Relaxed structures from a DFT study of the FeB-type TiSi(010) / 3.1 O atoms per nm² / FeB-type TiSi(010) junction

They can include metastable forms and reference structures, such as a clean host or a free molecule. Learned potentials proposed many of the starting structures, and made any amorphous part.

The stack (2 O, 55 Si and 55 Ti atoms), relaxed in r2SCAN under constraints:
112
Lattice="8.1992 0 0 2.1266 7.9186 0 0 0 38" pbc="T T F"
Si 6.375 0.028 6.5
Si 1.396 1.174 6.5
Ti 4.126 1.55 6.5
Ti 7.446 2.566 6.5
Si 3.339 3.987 6.5
Si 6.559 5.133 6.5
Ti 9.289 5.51 6.5
Ti 4.41 6.526 6.5
Ti 0 0 8.316
Si 2.729 0.376 8.316
Si 5.95 1.522 8.316
Ti 1.843 2.943 8.316
Ti 5.163 3.959 8.316
Si 7.892 4.336 8.316
Si 2.914 5.482 8.316
Ti 7.005 6.903 8.316
Si 6.375 0.028 10.131
Si 1.396 1.174 10.131
Ti 4.126 1.55 10.131
Ti 7.446 2.566 10.131
Si 3.339 3.987 10.131
Si 6.559 5.133 10.131
Ti 9.289 5.51 10.131
Ti 4.41 6.526 10.131
Si 5.946 1.515 11.949
Ti 5.174 3.957 11.945
Si 7.891 4.34 11.949
Si 2.921 5.479 11.944
Ti 2.126 7.914 11.949
Si 2.72 0.373 11.951
Ti 1.841 2.947 11.953
Ti 7.001 6.905 11.952
Si 6.376 0.023 13.764
Si 1.379 1.164 13.762
Ti 4.109 1.549 13.764
Ti 7.431 2.568 13.755
Si 3.358 4.002 13.751
Si 6.573 5.138 13.767
Ti 9.305 5.515 13.757
Ti 4.407 6.519 13.775
Ti 1.865 2.96 15.523
Si 2.687 0.371 15.583
Si 5.938 1.519 15.558
Ti 5.171 3.969 15.591
Si 7.946 4.353 15.567
Si 2.91 5.448 15.615
Ti 6.988 6.922 15.582
Ti 10.312 7.906 15.603
Si 6.66 5.121 17.335
Si 6.325 0.043 17.419
Si 1.393 1.317 17.387
Ti 4.13 1.534 17.35
Ti 7.37 2.567 17.355
Si 3.251 3.938 17.442
Ti 4.375 6.513 17.428
Ti 9.386 5.586 17.599
Ti 8.166 0.126 19.216
Si 2.653 0.708 19.216
Si 5.893 1.58 19.216
Ti 5.125 4.046 19.215
Si 7.851 4.299 19.216
O 4.855 5.995 19.217
O 2.205 6.179 19.215
Ti 6.794 6.901 19.216
Ti 9.386 5.584 20.836
Si 6.326 0.042 21.014
Si 1.394 1.316 21.045
Si 3.252 3.937 20.99
Ti 4.378 6.513 21.008
Ti 4.131 1.534 21.082
Ti 7.371 2.566 21.077
Si 6.661 5.121 21.097
Si 2.689 0.372 22.85
Ti 5.171 3.968 22.843
Si 2.911 5.447 22.816
Ti 10.315 7.905 22.831
Si 5.94 1.518 22.873
Ti 1.865 2.96 22.908
Si 7.945 4.351 22.864
Ti 6.99 6.921 22.852
Si 6.377 0.026 24.669
Si 1.385 1.162 24.671
Ti 4.112 1.554 24.664
Ti 7.437 2.565 24.671
Si 3.355 4.003 24.679
Si 6.576 5.134 24.666
Ti 9.303 5.517 24.669
Ti 4.411 6.516 24.653
Si 2.732 0.374 26.487
Si 5.953 1.521 26.487
Ti 1.845 2.941 26.487
Ti 5.166 3.958 26.487
Si 7.895 4.334 26.487
Si 2.917 5.48 26.487
Ti 7.008 6.901 26.487
Ti 2.129 7.917 26.487
Si 6.378 0.026 28.303
Si 1.399 1.172 28.303
Ti 4.129 1.549 28.303
Ti 7.449 2.565 28.303
Si 3.341 3.985 28.303
Si 6.562 5.132 28.303
Ti 9.292 5.508 28.303
Ti 4.413 6.524 28.303
Si 2.732 0.374 30.119
Si 5.953 1.521 30.119
Ti 1.845 2.941 30.119
Ti 5.166 3.958 30.119
Si 7.895 4.334 30.119
Si 2.917 5.48 30.119
Ti 7.008 6.901 30.119
Ti 2.129 7.917 30.119

The stack (2 O, 55 Si and 55 Ti atoms), relaxed in r2SCAN under constraints:
112
Lattice="8.1992 0 0 2.1266 7.9186 0 0 0 38" pbc="T T F"
Si 6.375 0.028 6.5
Si 1.396 1.174 6.5
Ti 4.126 1.55 6.5
Ti 7.446 2.566 6.5
Si 3.339 3.987 6.5
Si 6.559 5.133 6.5
Ti 9.289 5.51 6.5
Ti 4.41 6.526 6.5
Ti 0 0 8.316
Si 2.729 0.376 8.316
Si 5.95 1.522 8.316
Ti 1.843 2.943 8.316
Ti 5.163 3.959 8.316
Si 7.892 4.336 8.316
Si 2.914 5.482 8.316
Ti 7.005 6.903 8.316
Si 6.375 0.028 10.131
Si 1.396 1.174 10.131
Ti 4.126 1.55 10.131
Ti 7.446 2.566 10.131
Si 3.339 3.987 10.131
Si 6.559 5.133 10.131
Ti 9.289 5.51 10.131
Ti 4.41 6.526 10.131
Si 2.718 0.374 11.943
Si 5.963 1.524 11.943
Ti 5.163 3.958 11.946
Si 2.909 5.479 11.949
Ti 2.129 7.915 11.946
Ti 1.84 2.944 11.957
Si 7.887 4.331 11.952
Ti 7.007 6.914 11.956
Ti 4.131 1.564 13.71
Si 6.55 5.134 13.749
Si 6.382 0.068 13.773
Si 1.413 1.158 13.773
Ti 7.444 2.551 13.784
Si 3.34 3.995 13.762
Ti 9.278 5.522 13.766
Ti 4.392 6.528 13.764
Ti 7.034 6.886 15.533
Ti 8.179 0.013 15.6
Si 2.839 0.436 15.569
Ti 1.816 2.979 15.557
Ti 5.162 3.998 15.575
Si 7.868 4.337 15.567
Si 2.905 5.49 15.586
Si 5.793 1.519 15.661
Si 1.55 1.177 17.295
Si 6.304 0.041 17.4
Ti 7.448 2.534 17.357
Si 3.332 3.934 17.41
Si 6.519 5.186 17.364
Ti 9.279 5.512 17.362
Ti 4.366 6.557 17.376
O 8.069 2 19.135
Ti 8.122 0.043 19.183
Si 2.772 0.482 19.167
Ti 1.698 2.993 19.221
Si 7.814 4.556 19.195
Si 2.87 5.522 19.187
Ti 6.967 6.946 19.22
Ti 5.153 4.067 19.267
O 5.591 2.324 19.663
Ti 4.246 1.662 20.928
Ti 7.253 2.567 20.871
Si 3.284 4.033 21.026
Ti 9.267 5.485 21.043
Ti 4.344 6.566 21.033
Si 8.478 7.904 21.028
Si 1.495 1.165 21.09
Si 6.517 5.231 21.068
Si 5.941 1.535 22.846
Si 7.84 4.323 22.833
Ti 8.187 0.024 22.857
Si 2.755 0.404 22.868
Ti 1.824 2.972 22.852
Ti 5.126 4.002 22.866
Si 2.889 5.509 22.858
Ti 7.004 6.928 22.886
Si 6.365 0.056 24.678
Si 1.392 1.197 24.67
Ti 4.117 1.586 24.671
Ti 7.432 2.579 24.659
Si 3.314 4.014 24.674
Si 6.545 5.148 24.673
Ti 9.259 5.531 24.656
Ti 4.386 6.545 24.669
Ti 8.182 0.022 26.489
Si 2.712 0.398 26.489
Si 5.933 1.544 26.489
Ti 1.825 2.965 26.489
Ti 5.146 3.981 26.489
Si 7.875 4.358 26.489
Si 2.896 5.504 26.489
Ti 6.988 6.925 26.489
Si 6.357 0.05 28.305
Si 1.379 1.196 28.305
Ti 4.108 1.572 28.305
Ti 7.429 2.588 28.305
Si 3.321 4.009 28.305
Si 6.542 5.155 28.305
Ti 9.271 5.532 28.305
Ti 4.392 6.548 28.305
Ti 8.182 0.022 30.12
Si 2.712 0.398 30.12
Si 5.933 1.544 30.12
Ti 1.825 2.965 30.12
Ti 5.146 3.981 30.12
Si 7.875 4.358 30.12
Si 2.896 5.504 30.12
Ti 6.988 6.925 30.12

The stack (2 O, 55 Si and 55 Ti atoms), relaxed in r2SCAN under constraints:
112
Lattice="8.1992 0 0 2.1266 7.9186 0 0 0 38" pbc="T T F"
Si 6.375 0.028 6.5
Si 1.396 1.174 6.5
Ti 4.126 1.55 6.5
Ti 7.446 2.566 6.5
Si 3.339 3.987 6.5
Si 6.559 5.133 6.5
Ti 9.289 5.51 6.5
Ti 4.41 6.526 6.5
Ti 0 0 8.316
Si 2.729 0.376 8.316
Si 5.95 1.522 8.316
Ti 1.843 2.943 8.316
Ti 5.163 3.959 8.316
Si 7.892 4.336 8.316
Si 2.914 5.482 8.316
Ti 7.005 6.903 8.316
Si 6.375 0.028 10.131
Si 1.396 1.174 10.131
Ti 4.126 1.55 10.131
Ti 7.446 2.566 10.131
Si 3.339 3.987 10.131
Si 6.559 5.133 10.131
Ti 9.289 5.51 10.131
Ti 4.41 6.526 10.131
Si 2.726 0.38 11.943
Si 2.915 5.478 11.949
Si 5.948 1.515 11.951
Ti 1.841 2.948 11.954
Ti 5.165 3.957 11.951
Si 7.89 4.339 11.951
Ti 7.006 6.906 11.956
Ti 2.13 7.912 11.952
Si 6.391 0.031 13.774
Si 1.391 1.168 13.754
Ti 4.113 1.552 13.767
Ti 7.436 2.564 13.762
Si 3.341 3.998 13.766
Si 6.552 5.132 13.762
Ti 9.297 5.508 13.776
Ti 4.413 6.527 13.752
Ti 0.033 0.035 15.624
Si 2.697 0.373 15.568
Si 5.91 1.525 15.581
Ti 1.827 2.937 15.552
Ti 5.148 3.973 15.592
Si 7.881 4.336 15.566
Si 2.969 5.483 15.615
Ti 7.001 6.906 15.566
Ti 9.279 5.518 17.332
Si 6.378 0.019 17.356
Ti 7.413 2.575 17.365
Si 3.229 3.873 17.433
Si 6.529 5.154 17.375
Si 1.488 1.296 17.48
Ti 4.063 1.397 17.468
Ti 4.458 6.705 17.543
Si 5.946 1.513 19.152
O 0.877 1.752 19.152
Ti 5.153 3.931 19.151
Si 7.932 4.362 19.151
Si 2.889 5.436 19.152
Ti 7.043 6.888 19.151
Ti 10.271 7.848 19.15
O 5.446 7.914 19.151
Si 1.488 1.295 20.823
Ti 4.063 1.396 20.836
Ti 4.458 6.703 20.765
Si 6.379 0.017 20.946
Ti 7.414 2.575 20.937
Si 3.228 3.872 20.869
Si 6.529 5.154 20.928
Ti 9.279 5.518 20.97
Ti 0.032 0.034 22.68
Si 2.697 0.374 22.734
Si 5.911 1.524 22.721
Ti 5.148 3.973 22.713
Si 7.881 4.337 22.736
Si 2.967 5.481 22.686
Ti 7 6.907 22.739
Ti 1.826 2.938 22.751
Si 6.388 0.034 24.53
Si 1.392 1.167 24.547
Ti 4.113 1.556 24.529
Ti 7.44 2.563 24.534
Si 3.338 4 24.536
Si 6.556 5.13 24.541
Ti 9.295 5.512 24.522
Ti 4.417 6.524 24.542
Ti 0 0.001 26.355
Si 2.729 0.377 26.355
Si 5.95 1.523 26.355
Ti 1.842 2.944 26.355
Ti 5.163 3.96 26.355
Si 7.892 4.336 26.355
Si 2.914 5.482 26.355
Ti 7.005 6.903 26.355
Si 6.375 0.029 28.171
Si 1.396 1.175 28.171
Ti 4.126 1.551 28.171
Ti 7.446 2.567 28.171
Si 3.338 3.988 28.171
Si 6.559 5.134 28.171
Ti 9.288 5.51 28.171
Ti 4.41 6.526 28.171
Ti 0 0.001 29.986
Si 2.729 0.377 29.986
Si 5.95 1.523 29.986
Ti 1.842 2.944 29.986
Ti 5.163 3.96 29.986
Si 7.892 4.336 29.986
Si 2.914 5.482 29.986
Ti 7.005 6.903 29.986

The stack (2 O, 55 Si and 55 Ti atoms), relaxed in r2SCAN under constraints:
112
Lattice="8.1992 0 0 2.1266 7.9186 0 0 0 38" pbc="T T F"
Si 6.375 0.028 6.5
Si 1.396 1.174 6.5
Ti 4.126 1.55 6.5
Ti 7.446 2.566 6.5
Si 3.339 3.987 6.5
Si 6.559 5.133 6.5
Ti 9.289 5.51 6.5
Ti 4.41 6.526 6.5
Ti 0 0 8.316
Si 2.729 0.376 8.316
Si 5.95 1.522 8.316
Ti 1.843 2.943 8.316
Ti 5.163 3.959 8.316
Si 7.892 4.336 8.316
Si 2.914 5.482 8.316
Ti 7.005 6.903 8.316
Si 6.375 0.028 10.131
Si 1.396 1.174 10.131
Ti 4.126 1.55 10.131
Ti 7.446 2.566 10.131
Si 3.339 3.987 10.131
Si 6.559 5.133 10.131
Ti 9.289 5.51 10.131
Ti 4.41 6.526 10.131
Ti 1.842 2.942 11.946
Ti 5.162 3.949 11.94
Si 7.892 4.333 11.943
Si 2.909 5.474 11.948
Si 2.726 0.381 11.952
Si 5.961 1.515 11.952
Ti 7.013 6.913 11.967
Ti 2.124 7.912 11.952
Si 6.549 5.121 13.735
Si 6.403 0.055 13.802
Si 1.372 1.165 13.759
Ti 4.146 1.553 13.772
Ti 7.446 2.577 13.772
Si 3.336 3.978 13.754
Ti 9.271 5.511 13.764
Ti 4.396 6.518 13.76
Si 2.7 0.387 15.544
Ti 5.178 3.963 15.54
Ti 6.943 6.917 15.478
Ti 1.831 2.941 15.562
Si 7.863 4.364 15.593
Si 2.896 5.44 15.578
Si 6.03 1.513 15.655
Ti 10.293 7.879 15.715
Ti 4.167 1.493 17.344
Si 3.402 3.93 17.346
Ti 4.45 6.507 17.321
Si 1.438 1.181 17.399
O 9.204 7.19 17.35
Si 6.595 5.174 17.494
Ti 7.574 2.784 17.58
Ti 9.261 5.23 17.594
Si 7.608 7.324 18.027
Ti 10.277 7.832 19.039
Si 5.984 1.53 19.125
Si 2.838 0.274 19.18
Ti 2.015 2.873 19.176
Ti 5.15 3.907 19.17
O 8.597 3.873 19.155
Si 3.046 5.469 19.155
Ti 7.555 2.721 20.74
Si 6.582 5.209 20.845
Ti 9.228 5.348 20.77
Si 1.396 1.139 20.915
Si 8.402 7.863 20.857
Ti 4.148 1.57 20.995
Si 3.367 3.976 20.977
Ti 4.387 6.516 20.999
Si 6.028 1.522 22.701
Ti 1.828 2.937 22.732
Si 7.845 4.343 22.699
Si 2.856 5.466 22.733
Ti 6.996 6.904 22.749
Ti 2.125 7.912 22.7
Si 2.727 0.381 22.756
Ti 5.173 3.957 22.752
Si 6.379 0.04 24.538
Si 1.39 1.167 24.547
Ti 4.134 1.553 24.533
Ti 7.458 2.57 24.542
Si 3.327 3.984 24.546
Ti 9.262 5.508 24.529
Ti 4.399 6.514 24.54
Si 6.557 5.127 24.553
Si 2.727 0.372 26.362
Si 5.947 1.518 26.362
Ti 1.84 2.939 26.362
Ti 5.16 3.955 26.362
Si 7.89 4.331 26.362
Si 2.911 5.478 26.362
Ti 7.003 6.898 26.362
Ti 10.323 7.915 26.362
Si 6.372 0.024 28.177
Si 1.394 1.17 28.177
Ti 4.123 1.546 28.177
Ti 7.443 2.562 28.177
Si 3.336 3.983 28.177
Si 6.556 5.129 28.177
Ti 9.286 5.505 28.177
Ti 4.407 6.522 28.177
Si 2.727 0.372 29.993
Si 5.947 1.518 29.993
Ti 1.84 2.939 29.993
Ti 5.16 3.955 29.993
Si 7.89 4.331 29.993
Si 2.911 5.478 29.993
Ti 7.003 6.898 29.993
Ti 10.323 7.915 29.993

The stack (2 O, 57 Si and 57 Ti atoms), relaxed in r2SCAN under constraints:
116
Lattice="8.1992 0 0 2.1266 7.9186 0 0 0 38" pbc="T T F"
Si 6.375 0.028 6.5
Si 1.396 1.174 6.5
Ti 4.126 1.55 6.5
Ti 7.446 2.566 6.5
Si 3.339 3.987 6.5
Si 6.559 5.133 6.5
Ti 9.289 5.51 6.5
Ti 4.41 6.526 6.5
Ti 0 0 8.316
Si 2.729 0.376 8.316
Si 5.95 1.522 8.316
Ti 1.843 2.943 8.316
Ti 5.163 3.959 8.316
Si 7.892 4.336 8.316
Si 2.914 5.482 8.316
Ti 7.005 6.903 8.316
Si 6.375 0.028 10.131
Si 1.396 1.174 10.131
Ti 4.126 1.55 10.131
Ti 7.446 2.566 10.131
Si 3.339 3.987 10.131
Si 6.559 5.133 10.131
Ti 9.289 5.51 10.131
Ti 4.41 6.526 10.131
Si 2.716 0.377 11.943
Si 5.949 1.514 11.947
Si 2.918 5.477 11.945
Ti 6.999 6.909 11.946
Ti 0.002 0.001 11.967
Ti 1.84 2.949 11.962
Ti 5.17 3.959 11.962
Si 7.888 4.339 11.95
Ti 4.108 1.54 13.735
Si 6.351 0.004 13.765
Si 1.414 1.188 13.775
Ti 7.434 2.559 13.773
Si 3.341 3.988 13.767
Si 6.576 5.165 13.767
Ti 9.305 5.503 13.758
Ti 4.411 6.526 13.75
Ti 0.002 0.004 15.532
Si 5.864 1.484 15.538
Ti 5.192 3.961 15.55
Si 2.737 0.343 15.58
Si 7.897 4.383 15.563
Si 2.964 5.48 15.577
Ti 1.862 2.966 15.653
Ti 7.025 6.887 15.7
Ti 7.404 2.54 17.159
Ti 9.318 5.574 17.335
Si 6.479 0.159 17.479
Si 1.451 0.969 17.456
Ti 4.101 1.477 17.471
Si 3.55 4.067 17.473
Si 6.507 4.97 17.532
Ti 4.416 6.503 17.493
Ti 1.674 3.053 18.704
Si 6.846 7.12 18.839
O 7.739 2.539 19.084
O 9.255 4.824 19.087
Si 2.187 7.415 19.064
Si 3.886 2.783 19.808
Si 5.343 5.511 19.799
Ti 2.556 0.308 19.865
Ti 6.005 1.264 19.87
Ti 7.612 4.336 20.02
Ti 2.835 5.201 19.997
Si 0.461 1.583 20.204
Ti 6.967 6.791 21.639
Si 4.097 1.341 21.743
Ti 1.857 2.851 21.831
Ti 5.129 3.865 21.785
Si 9.189 5.335 21.801
Si 4.286 6.447 21.778
Ti 10.274 7.756 21.788
Si 7.261 2.478 21.887
Ti 2.596 0.282 23.597
Ti 5.887 1.27 23.626
Si 8.626 1.641 23.623
Si 3.669 2.797 23.606
Ti 2.86 5.238 23.594
Si 5.605 5.646 23.577
Si 8.765 6.759 23.593
Ti 7.746 4.238 23.652
Si 4.067 1.319 25.425
Si 7.293 2.452 25.43
Ti 1.821 2.844 25.409
Ti 5.146 3.856 25.408
Si 9.239 5.284 25.428
Si 4.264 6.419 25.409
Ti 6.977 6.798 25.419
Ti 2.101 7.798 25.414
Ti 2.574 0.269 27.239
Ti 5.895 1.286 27.239
Si 8.624 1.662 27.239
Si 3.646 2.808 27.239
Ti 7.737 4.229 27.239
Ti 2.859 5.245 27.239
Si 5.588 5.621 27.239
Si 8.809 6.767 27.239
Si 4.07 1.313 29.055
Si 7.291 2.46 29.055
Ti 1.821 2.836 29.055
Ti 5.142 3.852 29.055
Si 9.233 5.273 29.055
Si 4.255 6.419 29.055
Ti 6.984 6.795 29.055
Ti 2.105 7.811 29.055
Ti 2.574 0.269 30.871
Ti 5.895 1.286 30.871
Si 8.624 1.662 30.871
Si 3.646 2.808 30.871
Ti 7.737 4.229 30.871
Ti 2.859 5.245 30.871
Si 5.588 5.621 30.871
Si 8.809 6.767 30.871

One of the parted halves (2 O, 27 Si and 28 Ti atoms), relaxed in r2SCAN with the first 24 atoms held:
57
Lattice="8.1992 0 0 2.1266 7.9186 0 0 0 38" pbc="T T F"
Ti 0 0 26.688
Si 2.729 0.376 26.688
Si 5.95 1.522 26.688
Ti 1.842 2.943 26.688
Ti 5.162 3.959 26.688
Si 7.892 4.336 26.688
Si 2.913 5.482 26.688
Ti 7.005 6.903 26.688
Si 6.374 0.028 28.504
Si 1.396 1.174 28.504
Ti 4.125 1.55 28.504
Ti 7.446 2.566 28.504
Si 3.338 3.987 28.504
Si 6.559 5.133 28.504
Ti 9.288 5.51 28.504
Ti 4.409 6.526 28.504
Ti 0 0 30.319
Si 2.729 0.376 30.319
Si 5.95 1.522 30.319
Ti 1.842 2.943 30.319
Ti 5.162 3.959 30.319
Si 7.892 4.336 30.319
Si 2.913 5.482 30.319
Ti 7.005 6.903 30.319
O 1.109 1.434 18.332
Si 6.075 1.416 19.292
Si 7.771 4.368 19.313
Si 2.98 5.316 19.294
Ti 0.224 0.236 19.393
Ti 1.672 2.792 19.44
Ti 5.205 3.866 19.58
Ti 7.068 6.921 19.58
O 5.48 7.77 19.88
Ti 4.052 1.364 21.074
Ti 4.5 6.561 21.112
Si 6.474 0.054 21.209
Si 3.307 3.933 21.199
Si 6.604 5.101 21.246
Ti 9.292 5.482 21.193
Si 1.356 1.207 21.346
Ti 7.395 2.58 21.258
Si 5.9 1.497 23.036
Ti 5.163 3.964 23.038
Si 2.933 5.481 23.024
Si 2.74 0.353 23.064
Ti 1.849 2.959 23.088
Si 7.904 4.337 23.067
Ti 7.04 6.887 23.051
Ti 10.322 7.914 23.098
Si 6.365 0.039 24.875
Si 1.403 1.171 24.882
Ti 4.114 1.561 24.872
Ti 7.441 2.553 24.862
Si 3.346 4.005 24.869
Si 6.561 5.13 24.871
Ti 9.289 5.52 24.866
Ti 4.417 6.517 24.87

One of the parted halves (2 O, 24 Si and 24 Ti atoms), relaxed in r2SCAN with the first 24 atoms held:
50
Lattice="8.1992 0 0 2.1266 7.9186 0 0 0 38" pbc="T T F"
Si 6.375 0.028 6.5
Si 1.396 1.174 6.5
Ti 4.126 1.55 6.5
Ti 7.446 2.566 6.5
Si 3.339 3.987 6.5
Si 6.559 5.133 6.5
Ti 9.289 5.51 6.5
Ti 4.41 6.526 6.5
Ti 0 0 8.316
Si 2.729 0.376 8.316
Si 5.95 1.522 8.316
Ti 1.843 2.943 8.316
Ti 5.163 3.959 8.316
Si 7.892 4.336 8.316
Si 2.914 5.482 8.316
Ti 7.005 6.903 8.316
Si 6.375 0.028 10.131
Si 1.396 1.174 10.131
Ti 4.126 1.55 10.131
Ti 7.446 2.566 10.131
Si 3.339 3.987 10.131
Si 6.559 5.133 10.131
Ti 9.289 5.51 10.131
Ti 4.41 6.526 10.131
Si 5.955 1.519 11.948
Ti 1.843 2.944 11.933
Ti 5.177 3.956 11.934
Si 2.904 5.511 11.947
Ti 8.196 0.018 11.958
Si 2.71 0.36 11.955
Si 7.89 4.336 11.956
Ti 7.01 6.905 11.964
Ti 4.112 1.554 13.748
Si 3.334 4.008 13.67
Si 6.386 0.048 13.783
Si 1.42 1.177 13.784
Ti 7.441 2.557 13.809
Si 6.564 5.102 13.78
Ti 9.279 5.493 13.801
Ti 4.386 6.497 13.851
Ti 1.953 3.047 15.487
Ti 5.028 3.924 15.495
Ti 6.942 6.944 15.452
Ti 8.201 0.023 15.609
Si 2.665 0.503 15.676
Si 5.958 1.422 15.665
Si 7.765 4.408 15.697
Si 2.865 5.534 15.776
O 3.323 4.087 16.573
O 2.324 6.632 16.901

One of the parted halves (32 Si and 32 Ti atoms), relaxed in r2SCAN with the first 24 atoms held:
64
Lattice="8.1992 0 0 2.1266 7.9186 0 0 0 38" pbc="T T F"
Ti 0 0 26.688
Si 2.729 0.376 26.688
Si 5.95 1.522 26.688
Ti 1.842 2.943 26.688
Ti 5.162 3.959 26.688
Si 7.892 4.336 26.688
Si 2.913 5.482 26.688
Ti 7.005 6.903 26.688
Si 6.374 0.028 28.504
Si 1.396 1.174 28.504
Ti 4.125 1.55 28.504
Ti 7.446 2.566 28.504
Si 3.338 3.987 28.504
Si 6.559 5.133 28.504
Ti 9.288 5.51 28.504
Ti 4.409 6.526 28.504
Ti 0 0 30.319
Si 2.729 0.376 30.319
Si 5.95 1.522 30.319
Ti 1.842 2.943 30.319
Ti 5.162 3.959 30.319
Si 7.892 4.336 30.319
Si 2.913 5.482 30.319
Ti 7.005 6.903 30.319
Si 6.303 0.195 17.511
Si 1.538 1.06 17.511
Si 3.266 4.154 17.511
Si 6.701 5.02 17.511
Ti 4.101 1.626 17.783
Ti 7.512 2.523 17.783
Ti 9.264 5.585 17.783
Ti 4.475 6.482 17.784
Ti 1.838 2.967 19.377
Ti 5.183 3.95 19.376
Ti 7.001 6.926 19.376
Ti 2.147 7.909 19.377
Si 2.718 0.39 19.452
Si 5.959 1.509 19.452
Si 7.881 4.349 19.452
Si 2.923 5.468 19.452
Si 6.382 0.019 21.242
Si 1.389 1.184 21.242
Ti 4.127 1.542 21.249
Ti 7.438 2.571 21.249
Si 3.346 3.979 21.242
Si 6.552 5.144 21.242
Ti 9.29 5.501 21.249
Ti 4.402 6.53 21.249
Si 2.721 0.381 23.06
Si 5.952 1.514 23.06
Ti 1.836 2.951 23.057
Ti 5.168 3.951 23.057
Si 7.884 4.34 23.06
Si 2.916 5.473 23.06
Ti 6.999 6.911 23.057
Ti 2.132 7.911 23.057
Si 6.375 0.031 24.871
Si 1.399 1.174 24.871
Ti 4.123 1.553 24.866
Ti 7.447 2.564 24.867
Si 3.338 3.99 24.871
Si 6.562 5.133 24.871
Ti 9.286 5.512 24.867
Ti 4.411 6.523 24.866

One of the parted halves (1 O, 28 Si and 28 Ti atoms), relaxed in r2SCAN with the first 24 atoms held:
57
Lattice="8.1992 0 0 2.1266 7.9186 0 0 0 38" pbc="T T F"
Si 6.375 0.028 6.5
Si 1.396 1.174 6.5
Ti 4.126 1.55 6.5
Ti 7.446 2.566 6.5
Si 3.339 3.987 6.5
Si 6.559 5.133 6.5
Ti 9.289 5.51 6.5
Ti 4.41 6.526 6.5
Ti 0 0 8.316
Si 2.729 0.376 8.316
Si 5.95 1.522 8.316
Ti 1.843 2.943 8.316
Ti 5.163 3.959 8.316
Si 7.892 4.336 8.316
Si 2.914 5.482 8.316
Ti 7.005 6.903 8.316
Si 6.375 0.028 10.131
Si 1.396 1.174 10.131
Ti 4.126 1.55 10.131
Ti 7.446 2.566 10.131
Si 3.339 3.987 10.131
Si 6.559 5.133 10.131
Ti 9.289 5.51 10.131
Ti 4.41 6.526 10.131
Si 2.718 0.382 11.94
Si 5.957 1.511 11.945
Ti 1.837 2.956 11.947
Si 7.886 4.341 11.949
Si 2.916 5.467 11.946
Ti 2.13 7.903 11.946
Ti 5.172 3.948 11.951
Ti 6.997 6.911 11.95
Si 1.371 1.199 13.746
Ti 4.127 1.547 13.739
Ti 4.405 6.518 13.743
Si 6.38 0.018 13.761
Ti 7.425 2.572 13.766
Si 3.355 3.984 13.771
Si 6.557 5.138 13.763
Ti 9.302 5.5 13.769
Si 2.69 0.401 15.482
Si 5.928 1.471 15.573
Ti 1.852 2.979 15.623
Ti 5.201 3.927 15.632
Si 7.88 4.351 15.57
Si 2.969 5.463 15.594
Ti 6.985 6.917 15.6
Ti 2.137 7.891 15.607
Ti 9.288 5.549 17.245
Ti 4.02 1.444 17.31
Ti 7.423 2.54 17.255
Ti 4.508 6.633 17.305
Si 1.358 1.206 17.438
Si 6.318 0.14 17.492
Si 3.346 4.132 17.521
Si 6.682 5.059 17.493
O 2.597 0.436 18.383

One of the parted halves (1 O, 28 Si and 28 Ti atoms), relaxed in r2SCAN with the first 24 atoms held:
57
Lattice="8.1992 0 0 2.1266 7.9186 0 0 0 38" pbc="T T F"
Ti 0 0 26.688
Si 2.729 0.376 26.688
Si 5.95 1.522 26.688
Ti 1.842 2.943 26.688
Ti 5.162 3.959 26.688
Si 7.892 4.336 26.688
Si 2.913 5.482 26.688
Ti 7.005 6.903 26.688
Si 6.374 0.028 28.504
Si 1.396 1.174 28.504
Ti 4.125 1.55 28.504
Ti 7.446 2.566 28.504
Si 3.338 3.987 28.504
Si 6.559 5.133 28.504
Ti 9.288 5.51 28.504
Ti 4.409 6.526 28.504
Ti 0 0 30.319
Si 2.729 0.376 30.319
Si 5.95 1.522 30.319
Ti 1.842 2.943 30.319
Ti 5.162 3.959 30.319
Si 7.892 4.336 30.319
Si 2.913 5.482 30.319
Ti 7.005 6.903 30.319
O 1.528 1.112 18.436
Si 6.008 1.41 19.327
Si 7.77 4.409 19.327
Si 2.906 5.336 19.297
Si 2.767 0.342 19.381
Ti 0.106 0.104 19.51
Ti 1.743 2.834 19.512
Ti 5.163 3.92 19.574
Ti 7.029 6.929 19.563
Si 6.397 0.078 21.246
Ti 4.115 1.576 21.212
Ti 7.466 2.551 21.22
Si 3.283 4.005 21.224
Si 6.572 5.117 21.249
Ti 9.251 5.541 21.188
Ti 4.4 6.489 21.196
Si 1.435 1.149 21.336
Si 2.897 5.484 23.048
Ti 8.198 0.003 23.08
Si 2.755 0.351 23.073
Si 5.945 1.532 23.059
Ti 1.847 2.95 23.075
Ti 5.149 3.968 23.05
Si 7.895 4.33 23.056
Ti 7.027 6.897 23.053
Si 6.368 0.04 24.875
Si 1.407 1.168 24.879
Ti 4.122 1.566 24.873
Ti 7.454 2.558 24.869
Si 3.336 4.002 24.873
Si 6.565 5.128 24.87
Ti 9.279 5.521 24.868
Ti 4.415 6.513 24.872

One of the parted halves (25 Si and 24 Ti atoms), relaxed in r2SCAN with the first 24 atoms held:
49
Lattice="8.1992 0 0 2.1266 7.9186 0 0 0 38" pbc="T T F"
Si 6.375 0.028 6.5
Si 1.396 1.174 6.5
Ti 4.126 1.55 6.5
Ti 7.446 2.566 6.5
Si 3.339 3.987 6.5
Si 6.559 5.133 6.5
Ti 9.289 5.51 6.5
Ti 4.41 6.526 6.5
Ti 0 0 8.316
Si 2.729 0.376 8.316
Si 5.95 1.522 8.316
Ti 1.843 2.943 8.316
Ti 5.163 3.959 8.316
Si 7.892 4.336 8.316
Si 2.914 5.482 8.316
Ti 7.005 6.903 8.316
Si 6.375 0.028 10.131
Si 1.396 1.174 10.131
Ti 4.126 1.55 10.131
Ti 7.446 2.566 10.131
Si 3.339 3.987 10.131
Si 6.559 5.133 10.131
Ti 9.289 5.51 10.131
Ti 4.41 6.526 10.131
Si 5.941 1.527 11.939
Ti 1.844 2.933 11.945
Ti 5.174 3.972 11.946
Si 7.897 4.338 11.95
Ti 7.002 6.909 11.934
Ti 0.005 0.005 11.958
Si 2.718 0.373 11.961
Si 2.914 5.486 11.951
Si 6.36 0.056 13.727
Si 3.327 3.985 13.723
Si 1.409 1.165 13.8
Ti 4.104 1.546 13.796
Ti 7.452 2.551 13.784
Si 6.595 5.145 13.752
Ti 9.279 5.503 13.805
Ti 4.419 6.514 13.822
Ti 5.19 3.876 15.377
Ti 1.797 3.052 15.466
Ti 7.083 6.894 15.507
Ti 2.098 7.803 15.48
Si 6.002 1.382 15.642
Si 2.614 0.496 15.719
Si 7.696 4.245 15.725
Si 3.115 5.347 15.702
Si 9.231 5.695 16.618
